Relaxed point defects in Ga5Sr3Li3MgAl8N16 (P1)

Each is one defect in a periodic cell, named by the atoms that it adds and removes. Nearby atoms may have rearranged, and its site needn't be the most stable one. Unless it was free, the lattice is the bulk crystal's, which may come from another functional.

One Ga vacancy (Al24Ga14Li9Mg3N48Sr9, net moment 1 μB), relaxed in r2SCAN:
107
Lattice="-7.2943 -7.4612 -0.0324 0.9272 -6.7669 9.6906 -11.3608 14.1959 -9.6935" pbc="T T T"
Al -12.801 10.914 -8.708
Mg -15.228 9.152 -8.555
Ga -10.462 12.268 -8.217
N -15.622 7.567 -7.017
N -17.147 4.848 -6.419
Li -13.43 5.683 -6.264
Sr -11.289 9.766 -6.202
Ga -14.157 8.468 -6.109
Ga -8.239 8.512 -6.106
Al -15.671 3.773 -6.044
Al -10.906 6.645 -5.875
N -12.585 7.519 -5.648
N -14.295 4.419 -4.919
N -10.305 2.344 -4.79
N -16.209 2.353 -4.815
N -11.977 -0.741 -3.992
N -10.565 6.711 -3.988
Al -13.698 0.158 -3.817
Al -12.269 7.619 -3.812
Al -14.865 3.018 -3.657
Al -8.953 3.029 -3.658
Sr -6.064 4.318 -3.713
Sr -11.968 4.388 -3.656
Ga -14.882 5.709 -3.584
Ga -8.966 5.728 -3.564
Li -11.257 1.152 -3.505
Li -9.769 8.581 -3.474
N -13.371 1.936 -3.274
N -7.489 1.93 -3.257
N -8.897 -0.835 -2.677
N -7.508 6.632 -2.621
N -10.958 -3.247 -2.329
N -9.561 4.184 -2.3
N -16.737 1.423 -1.515
N -4.916 1.426 -1.375
Ga -12.851 2.096 -1.436
Ga -6.847 2.059 -1.445
Sr -12.452 -1.159 -1.256
Al -9.37 0.246 -1.261
N -10.854 1.411 -1.272
Li -9.41 -2.546 -1.154
Sr -6.408 -1.149 -1.224
Al -15.37 0.239 -1.159
Al -3.476 0.258 -1.218
Li -7.996 4.945 -1.113
Sr -10.833 6.478 -1.101
Al -4.504 3.235 -0.977
Al -10.443 3.268 -0.979
N -7.744 -3.6 -0.844
N -12.276 3.846 -0.842
N -6.346 3.835 -0.82
N -13.848 0.946 -0.268
N -7.937 0.959 -0.294
N -2.027 0.968 -0.258
N -15.728 -1.032 0.213
N -3.992 -0.863 0.282
N -9.944 -0.769 0.314
Ga -11.013 0.912 0.701
N -11.314 -3.784 0.785
N -5.445 -3.816 0.823
N -9.996 3.584 0.843
Ga -5.193 0.909 0.917
Al -13.224 -3.289 0.961
Al -7.317 -3.315 0.969
Mg -9.697 -4.998 1.083
Mg -8.292 2.488 1.088
Al -14.269 -0.321 1.198
Al -2.395 -0.264 1.214
Al -8.28 -0.243 1.208
N -12.855 -1.501 1.376
N -6.982 -1.521 1.373
N -1.058 -1.51 1.399
Ga -10.931 -1.983 1.476
Ga -5.01 -2.007 1.464
N -8.262 -4.181 2.3
N -2.393 -4.165 2.296
N -6.889 3.327 2.319
N -10.168 -6.632 2.658
N -8.783 0.852 2.658
N -10.27 -1.896 3.272
N -4.394 -1.892 3.287
Li -7.963 -8.551 3.415
Li -6.578 -1.101 3.435
Sr -11.752 -4.464 3.486
Sr -5.849 -4.491 3.476
Ga -8.706 -5.737 3.576
Al -8.824 -3.007 3.65
Al -2.932 -2.997 3.658
Al -5.474 -7.577 3.805
Al -4.096 -0.115 3.833
N -7.15 -6.701 4.038
N -5.782 0.754 4.087
N -7.462 -2.346 4.783
N -1.565 -2.338 4.787
N -3.476 -4.411 4.904
N -5.134 -7.512 5.709
Al -6.832 -6.61 5.861
Sr -6.521 -9.915 6.001
Al -2.124 -3.735 6.048
Ga -9.45 -8.504 6.089
Li -4.338 -5.646 6.212
N -0.652 -4.809 6.452
N -2.051 -7.571 7.019
N -4.097 -10.005 7.396
Ga -7.279 -12.172 8.248
Li -2.538 -9.235 8.569
Al -4.963 -11.022 8.701
